Relaxed structures: P42/mbc PdSe(001) on C2/m AlNbO4(001)

1 cell of PdSe(001) on 6 of AlNbO4(001), with [010] along [010]; the film is strained by +3.9% and −3.3% in the plane and +0.1% along its normal. The learned potential PET-MAD placed the film on the substrate, for up to three pairs of terminations. DFT then relaxed up to 6 Å on each side of the interface, with the rest of the substrate held and the rest of the film rigid, and the same atoms of each slab alone.

The interface (36 Al, 36 Nb, 144 O, 84 Pd and 84 Se atoms), relaxed in r2SCAN+rVV10:
384
Lattice="-11.2646 0 0 0 -12.1071 0 0 0 56" pbc="T T F"
O -9.388 -10.065 6.796
O -5.633 -10.065 6.796
O -1.878 -10.065 6.796
O -7.511 -4.011 6.796
O -3.756 -4.011 6.796
O -0.001 -4.011 6.796
O -7.51 -7.833 6.93
O -3.755 -7.833 6.93
O 0 -7.833 6.93
O -9.387 -1.78 6.93
O -5.632 -1.78 6.93
O -1.877 -1.78 6.93
O -9.387 -6.278 7.053
O -5.632 -6.278 7.053
O -1.877 -6.278 7.053
O -7.51 -0.225 7.053
O -3.755 -0.225 7.053
O 0 -0.225 7.053
Al -9.386 -8.267 7.177
Al -5.632 -8.267 7.177
Al -1.877 -8.267 7.177
Al -7.509 -2.213 7.177
Al -3.754 -2.213 7.177
Al 0.001 -2.213 7.177
Nb -9.388 -11.804 7.444
Nb -5.633 -11.804 7.444
Nb -1.878 -11.804 7.444
Nb -7.51 -5.75 7.444
Nb -3.755 -5.75 7.444
Nb -0.001 -5.75 7.444
O -9.388 -8.369 8.967
O -5.633 -8.369 8.967
O -1.879 -8.369 8.967
O -7.511 -2.315 8.967
O -3.756 -2.315 8.967
O -0.001 -2.315 8.967
O -9.389 -11.671 9.232
O -5.634 -11.671 9.232
O -1.879 -11.671 9.232
O -7.511 -5.618 9.232
O -3.756 -5.618 9.232
O -0.001 -5.618 9.232
Nb -9.39 -8.224 10.75
Nb -5.635 -8.224 10.75
Nb -1.88 -8.224 10.75
Nb -7.513 -2.171 10.75
Nb -3.758 -2.171 10.75
Nb -0.003 -2.171 10.75
O -7.511 -7.699 10.948
O -3.756 -7.699 10.948
O -0.002 -7.699 10.948
O -9.389 -1.645 10.948
O -5.634 -1.645 10.948
O -1.879 -1.645 10.948
Al -9.387 -11.816 11.083
Al -5.632 -11.816 11.083
Al -1.877 -11.816 11.083
Al -7.51 -5.762 11.083
Al -3.755 -5.762 11.083
Al 0 -5.762 11.083
O -9.388 -9.992 11.338
O -5.633 -9.992 11.338
O -1.879 -9.992 11.338
O -9.386 -6.107 11.306
O -5.632 -6.107 11.306
O -1.877 -6.107 11.306
O -7.511 -3.939 11.338
O -3.756 -3.939 11.338
O -0.001 -3.939 11.338
O -7.509 -0.053 11.306
O -3.754 -0.053 11.306
O 0.001 -0.053 11.306
O -9.387 -8.058 13.032
O -5.632 -8.058 13.032
O -1.877 -8.058 13.032
O -7.51 -2.005 13.032
O -3.755 -2.005 13.032
O 0 -2.005 13.032
O -9.387 -11.934 13.063
O -5.632 -11.934 13.063
O -1.877 -11.934 13.063
O -7.51 -5.881 13.063
O -3.755 -5.881 13.063
O 0 -5.881 13.063
Al -9.387 -6.231 13.274
Al -5.632 -6.231 13.274
Al -1.877 -6.231 13.274
Al -7.51 -0.178 13.274
Al -3.755 -0.178 13.274
Al 0 -0.178 13.274
O -7.51 -10.35 13.442
O -3.755 -10.35 13.442
O 0 -10.35 13.442
O -9.387 -4.296 13.442
O -5.632 -4.296 13.442
O -1.877 -4.296 13.442
Nb -9.387 -9.824 13.649
Nb -5.632 -9.824 13.649
Nb -1.877 -9.824 13.649
Nb -7.51 -3.77 13.649
Nb -3.755 -3.77 13.649
Nb 0 -3.77 13.649
O -9.387 -6.386 15.1
O -5.632 -6.386 15.1
O -1.877 -6.386 15.1
O -7.51 -0.332 15.1
O -3.755 -0.332 15.1
O 0 -0.332 15.1
O -9.387 -9.683 15.436
O -5.632 -9.683 15.436
O -1.877 -9.683 15.436
O -7.51 -3.629 15.436
O -3.755 -3.629 15.436
O 0 -3.629 15.436
Nb -9.387 -6.245 16.888
Nb -5.632 -6.245 16.888
Nb -1.877 -6.245 16.888
Nb -7.51 -0.191 16.888
Nb -3.755 -0.191 16.888
Nb 0 -0.191 16.888
O -9.387 -11.773 17.094
O -5.632 -11.773 17.094
O -1.877 -11.773 17.094
O -7.51 -5.719 17.094
O -3.755 -5.719 17.094
O 0 -5.719 17.094
Al -9.387 -9.837 17.262
Al -5.632 -9.837 17.262
Al -1.877 -9.837 17.262
Al -7.51 -3.784 17.262
Al -3.755 -3.784 17.262
Al 0 -3.784 17.262
O -7.51 -10.188 17.473
O -3.755 -10.188 17.473
O 0 -10.188 17.473
O -9.387 -8.01 17.504
O -5.632 -8.01 17.504
O -1.877 -8.01 17.504
O -9.387 -4.134 17.473
O -5.632 -4.134 17.473
O -1.877 -4.134 17.473
O -7.51 -1.957 17.504
O -3.755 -1.957 17.504
O 0 -1.957 17.504
O -9.388 -9.962 19.234
O -5.635 -9.96 19.229
O -1.88 -9.959 19.226
O -9.387 -6.07 19.193
O -5.636 -6.069 19.196
O -1.876 -6.072 19.198
O -7.509 -3.905 19.233
O -3.755 -3.907 19.234
O 0.001 -3.905 19.237
O -7.509 -0.017 19.192
O -3.756 -0.021 19.188
O -0.002 -0.022 19.195
Al -3.755 -10.304 19.445
Al -7.51 -10.304 19.457
Al -0.005 -10.309 19.456
Al -1.877 -4.254 19.479
Al -9.387 -4.246 19.451
Al -5.631 -4.249 19.463
O -11.263 -8.373 19.586
O -7.513 -8.377 19.581
O -3.76 -8.368 19.579
O -9.384 -2.312 19.585
O -5.633 -2.318 19.584
O -1.879 -2.32 19.591
Nb -9.389 -7.847 19.779
Nb -5.635 -7.846 19.78
Nb -1.88 -7.848 19.79
Nb -7.508 -1.79 19.786
Nb -3.754 -1.794 19.786
Nb -0.001 -1.794 19.803
O -0.024 -10.45 21.298
O -7.503 -10.441 21.315
O -3.755 -10.44 21.281
O -9.381 -4.367 21.297
O -5.623 -4.369 21.319
O -1.888 -4.383 21.33
O -9.383 -7.718 21.562
O -5.654 -7.716 21.561
O -1.889 -7.731 21.566
O -11.262 -1.681 21.582
O -3.76 -1.67 21.567
O -7.498 -1.637 21.568
Nb -7.505 -10.31 23.1
Nb -3.752 -10.308 23.064
Nb -0.03 -10.337 23.086
Nb -5.621 -4.258 23.108
Nb -1.877 -4.28 23.128
Nb -9.38 -4.219 23.078
Al -9.505 -7.824 23.346
O -9.389 -9.79 23.402
O -5.636 -9.787 23.441
Al -5.575 -7.815 23.355
Al -1.9 -7.821 23.382
O -7.49 -3.704 23.45
Al -7.552 -1.761 23.362
Al -3.666 -1.765 23.364
Al -0.008 -1.776 23.41
O -1.892 -9.796 23.463
O -3.761 -8.229 23.534
O -0.039 -8.227 23.546
O -11.251 -3.761 23.452
O -3.765 -3.709 23.47
O -7.479 -8.198 23.635
O -9.383 -2.166 23.552
O -1.857 -2.18 23.589
O -5.636 -2.114 23.632
O -7.444 -12.059 23.74
O -3.718 -12.062 23.667
O -0.02 -12.075 23.675
O -9.316 -6.006 23.663
O -5.653 -6.009 23.693
O -1.885 -6.03 23.685
Pd -7.962 -6.822 25.324
Pd -5.568 -0.681 25.335
Pd -9.597 -8.897 25.928
Se -10.309 -11.149 26.638
Se -2.764 -7.916 26.565
Se -11.066 -2.359 26.559
Se -8.443 -4.872 26.672
Se -2.027 -4.412 26.662
Se -5.476 -10.83 26.76
Pd -0.988 -9.566 26.798
Se -4.599 -2.296 26.836
Pd -5.096 -8.289 26.935
Pd -10.871 -4.78 26.91
Se -2.306 -11.628 26.981
Pd -7.911 -10.895 27.03
Se -5.239 -5.825 26.985
Pd -2.162 -2.003 27.031
Se -7.846 -1.278 26.966
Se -7.515 -8.364 27.146
Se -10.974 -7.225 27.158
Pd -3.442 -5.226 28.538
Pd -9.732 -1.724 28.502
Pd -4.047 -11.234 28.65
Pd -7.005 -5.222 28.625
Pd -0.442 -11.515 28.673
Pd -1.563 -7.581 28.694
Pd -6.134 -1.825 28.668
Pd -9.196 -7.72 28.794
Se -5.236 -5.733 30.219
Se -7.956 -1.27 30.206
Se -2.293 -11.764 30.276
Se -11.007 -7.263 30.344
Se -5.521 -10.688 30.449
Se -2.062 -4.587 30.417
Se -11.148 -2.328 30.38
Pd -2.308 -2.131 30.436
Pd -7.94 -10.914 30.452
Se -7.735 -8.441 30.525
Pd -5.321 -8.21 30.493
Pd -10.903 -4.783 30.454
Se -10.35 -10.896 30.617
Se -2.926 -8.196 30.631
Se -8.468 -4.782 30.583
Se -4.726 -2.18 30.62
Pd -2.414 -10.082 32.148
Pd -10.825 -8.988 32.149
Pd -8.184 -6.704 32.148
Pd -2.547 -6.28 32.15
Pd -10.702 -0.688 32.149
Pd -5.196 -4.064 32.151
Pd -8.042 -2.903 32.151
Pd -5.048 -0.26 32.151
Se -10.347 -10.878 33.694
Se -2.899 -8.195 33.695
Se -8.53 -4.782 33.69
Se -4.712 -2.181 33.696
Pd -7.918 -10.895 33.842
Pd -5.328 -8.18 33.847
Se -5.497 -10.659 33.858
Se -7.749 -8.411 33.858
Pd -10.943 -4.822 33.861
Se -2.1 -4.619 33.88
Se -11.139 -2.342 33.881
Pd -2.298 -2.142 33.873
Se -2.271 -11.743 34.041
Se -10.971 -7.323 34.038
Se -5.375 -5.697 34.043
Se -7.864 -1.265 34.041
Pd -4.036 -11.241 35.666
Pd -0.53 -11.149 35.666
Pd -1.449 -7.915 35.664
Pd -9.205 -7.813 35.665
Pd -3.608 -5.205 35.665
Pd -7.109 -5.091 35.663
Pd -6.133 -1.86 35.665
Pd -9.633 -1.755 35.664
Se -2.272 -11.744 37.291
Se -10.971 -7.321 37.294
Se -5.376 -5.696 37.287
Se -7.864 -1.267 37.29
Se -11.14 -2.341 37.445
Pd -7.915 -10.893 37.488
Se -5.496 -10.657 37.477
Se -7.751 -8.414 37.475
Pd -5.331 -8.174 37.486
Pd -10.944 -4.818 37.467
Se -2.103 -4.619 37.451
Pd -2.3 -2.137 37.459
Se -10.347 -10.877 37.636
Se -2.899 -8.195 37.633
Se -8.532 -4.78 37.637
Se -4.713 -2.182 37.638
Pd -2.414 -10.082 39.182
Pd -10.825 -8.988 39.182
Pd -8.184 -6.704 39.181
Pd -2.547 -6.28 39.183
Pd -5.196 -4.064 39.184
Pd -8.042 -2.903 39.184
Pd -10.702 -0.688 39.182
Pd -5.048 -0.26 39.184
Se -10.347 -10.878 40.728
Se -2.899 -8.195 40.728
Se -8.53 -4.782 40.724
Se -4.712 -2.181 40.729
Pd -7.918 -10.895 40.876
Se -5.497 -10.659 40.891
Se -7.749 -8.411 40.891
Pd -5.328 -8.18 40.88
Pd -10.943 -4.822 40.894
Se -2.1 -4.619 40.914
Se -11.139 -2.342 40.914
Pd -2.298 -2.142 40.906
Se -2.271 -11.743 41.075
Se -10.971 -7.323 41.072
Se -5.375 -5.697 41.077
Se -7.864 -1.265 41.074
Pd -4.036 -11.241 42.699
Pd -0.53 -11.149 42.699
Pd -1.449 -7.915 42.698
Pd -9.205 -7.813 42.698
Pd -3.608 -5.205 42.698
Pd -7.109 -5.091 42.697
Pd -6.133 -1.86 42.698
Pd -9.633 -1.755 42.698
Se -2.266 -11.76 44.306
Se -10.977 -7.305 44.306
Se -5.37 -5.752 44.263
Se -7.871 -1.201 44.267
Pd -7.932 -10.859 44.545
Se -5.503 -10.667 44.508
Se -7.741 -8.39 44.509
Pd -5.313 -8.197 44.544
Pd -10.977 -4.826 44.522
Se -2.138 -4.607 44.544
Se -11.112 -2.352 44.533
Pd -2.275 -2.128 44.522
Se -8.549 -4.771 44.612
Se -4.7 -2.177 44.622
Se -10.365 -10.889 44.699
Se -2.879 -8.181 44.699
Pd -5.187 -4.152 46.087
Pd -8.075 -2.802 46.089
Pd -2.41 -10.115 46.18
Pd -10.85 -8.959 46.175
Pd -8.18 -6.679 46.182
Pd -5.084 -0.269 46.189
Pd -2.529 -6.275 46.336
Pd -10.721 -0.694 46.328
Se -8.569 -4.656 47.644
Se -4.707 -2.3 47.648
Pd -8.029 -10.867 47.709
Pd -5.233 -8.186 47.712
Se -10.454 -10.773 47.806
Se -2.811 -8.302 47.811
Pd -11.024 -4.847 47.769
Pd -2.254 -2.114 47.789
Se -5.58 -10.642 47.939
Se -7.687 -8.411 47.932
Se -2.017 -11.726 48.029
Se -11.26 -7.346 48.011
Se -5.05 -5.755 47.961
Se -8.21 -1.192 47.957
Se -11.13 -2.368 48.14
Se -2.143 -4.59 48.155
Pd -9.118 -6.715 48.835
Pd -4.162 -0.249 48.842
Pd -6.857 -4.849 49.235
Pd -6.423 -2.146 49.234

The strained slab of P42/mbc PdSe(001) alone (84 Pd and 84 Se atoms), relaxed in r2SCAN+rVV10:
168
Lattice="-11.2646 0 0 0 -12.1071 0 0 0 38.4" pbc="T T F"
Se -3.209 -11.53 7.657
Se -8.147 -8.026 7.744
Pd -5.584 -11.986 7.9
Se -10.849 -10.752 7.98
Se -0.485 -6.211 8.091
Pd -10.721 -8.363 8.245
Pd -9.35 -5.993 8.21
Se -4.892 -2.167 8.158
Se -3.33 -7.766 8.345
Se -5.429 -5.233 8.424
Se -2.226 -3.866 8.368
Se -0.189 -1.551 8.369
Se -8.011 -0.655 8.438
Se -8.578 -3.775 8.549
Pd -1.943 -9.716 8.637
Pd -8.522 -10.393 8.848
Pd -5.729 -7.622 8.774
Pd -11.046 -3.971 8.867
Pd -2.616 -1.509 8.89
Se -6.108 -9.974 9.054
Pd -3.589 -4.986 10.045
Pd -0.507 -11.589 10.127
Pd -4.075 -11.165 10.123
Pd -1.59 -7.357 10.076
Pd -6.305 -1.706 10.1
Pd -9.746 -1.564 10.128
Pd -9.004 -7.858 10.153
Pd -7.104 -4.885 10.169
Se -10.891 -7.304 11.644
Se -2.331 -11.807 11.705
Se -5.322 -5.68 11.69
Se -7.967 -1.21 11.793
Pd -5.293 -8.135 11.943
Pd -10.921 -4.826 11.873
Se -2.098 -4.627 11.901
Se -11.182 -2.358 11.918
Pd -2.373 -2.151 11.882
Pd -7.966 -10.861 11.971
Se -5.486 -10.633 12.012
Se -7.709 -8.401 12.024
Se -10.42 -10.855 12.091
Se -2.852 -8.162 12.079
Se -8.525 -4.768 12.12
Se -4.813 -2.175 12.063
Pd -2.435 -10.073 13.636
Pd -10.846 -8.979 13.636
Pd -8.205 -6.694 13.635
Pd -2.568 -6.271 13.637
Pd -5.216 -4.054 13.638
Pd -8.063 -2.894 13.638
Pd -10.723 -0.679 13.636
Pd -5.069 -0.251 13.638
Se -10.368 -10.869 15.181
Se -2.92 -8.185 15.182
Se -8.551 -4.772 15.177
Se -4.733 -2.172 15.183
Pd -7.938 -10.886 15.329
Se -5.518 -10.649 15.345
Se -7.77 -8.402 15.345
Pd -5.349 -8.171 15.334
Pd -10.963 -4.812 15.348
Se -2.121 -4.61 15.367
Se -11.16 -2.333 15.368
Pd -2.319 -2.132 15.36
Se -2.292 -11.734 15.528
Se -10.992 -7.313 15.525
Se -5.395 -5.688 15.53
Se -7.885 -1.256 15.528
Pd -4.056 -11.231 17.153
Pd -0.551 -11.14 17.153
Pd -1.47 -7.906 17.151
Pd -9.226 -7.804 17.152
Pd -3.629 -5.196 17.152
Pd -7.13 -5.082 17.151
Pd -6.153 -1.851 17.152
Pd -9.654 -1.745 17.151
Se -2.293 -11.735 18.778
Se -10.992 -7.312 18.781
Se -5.396 -5.686 18.774
Se -7.885 -1.257 18.777
Se -2.124 -4.61 18.938
Se -11.161 -2.332 18.932
Pd -2.321 -2.127 18.946
Pd -7.936 -10.884 18.975
Se -5.516 -10.648 18.964
Se -7.772 -8.405 18.962
Pd -5.352 -8.165 18.973
Pd -10.965 -4.809 18.954
Se -10.368 -10.868 19.123
Se -2.92 -8.186 19.12
Se -8.553 -4.771 19.124
Se -4.734 -2.173 19.125
Pd -2.435 -10.073 20.669
Pd -10.846 -8.979 20.669
Pd -8.205 -6.694 20.668
Pd -2.568 -6.271 20.67
Pd -5.216 -4.054 20.671
Pd -8.063 -2.894 20.671
Pd -10.723 -0.679 20.669
Pd -5.069 -0.251 20.671
Se -10.368 -10.869 22.215
Se -2.92 -8.185 22.215
Se -8.551 -4.772 22.211
Se -4.733 -2.172 22.216
Pd -7.938 -10.886 22.363
Se -5.518 -10.649 22.378
Se -7.77 -8.402 22.378
Pd -5.349 -8.171 22.367
Pd -10.963 -4.812 22.381
Se -2.121 -4.61 22.401
Se -11.16 -2.333 22.401
Pd -2.319 -2.132 22.393
Se -2.292 -11.734 22.562
Se -10.992 -7.313 22.559
Se -5.395 -5.688 22.564
Se -7.885 -1.256 22.561
Pd -4.056 -11.231 24.186
Pd -0.551 -11.14 24.186
Pd -1.47 -7.906 24.185
Pd -9.226 -7.804 24.185
Pd -3.629 -5.196 24.185
Pd -7.13 -5.082 24.184
Pd -6.153 -1.851 24.185
Pd -9.654 -1.745 24.185
Se -2.287 -11.751 25.793
Se -10.998 -7.296 25.793
Se -5.391 -5.742 25.75
Se -7.892 -1.192 25.753
Pd -7.953 -10.85 26.032
Se -5.524 -10.658 25.995
Se -7.762 -8.381 25.996
Pd -5.334 -8.188 26.03
Pd -10.998 -4.817 26.009
Se -2.159 -4.598 26.031
Se -11.133 -2.343 26.02
Pd -2.295 -2.119 26.009
Se -8.57 -4.762 26.099
Se -4.721 -2.168 26.109
Se -10.386 -10.879 26.186
Se -2.9 -8.172 26.186
Pd -5.208 -4.142 27.574
Pd -8.096 -2.793 27.576
Pd -2.431 -10.106 27.668
Pd -10.87 -8.95 27.662
Pd -8.2 -6.669 27.669
Pd -5.105 -0.26 27.676
Pd -2.549 -6.266 27.823
Pd -10.742 -0.685 27.815
Se -8.59 -4.647 29.131
Se -4.728 -2.29 29.136
Pd -8.05 -10.858 29.196
Pd -5.254 -8.177 29.199
Se -10.475 -10.764 29.293
Se -2.832 -8.293 29.298
Pd -11.045 -4.838 29.256
Pd -2.275 -2.104 29.276
Se -5.601 -10.633 29.426
Se -7.708 -8.402 29.419
Se -5.071 -5.746 29.448
Se -8.231 -1.182 29.444
Se -2.038 -11.717 29.516
Se -0.017 -7.337 29.498
Se -2.164 -4.581 29.642
Se -11.151 -2.359 29.627
Pd -9.139 -6.706 30.322
Pd -4.183 -0.24 30.329
Pd -6.878 -4.84 30.722
Pd -6.444 -2.137 30.721
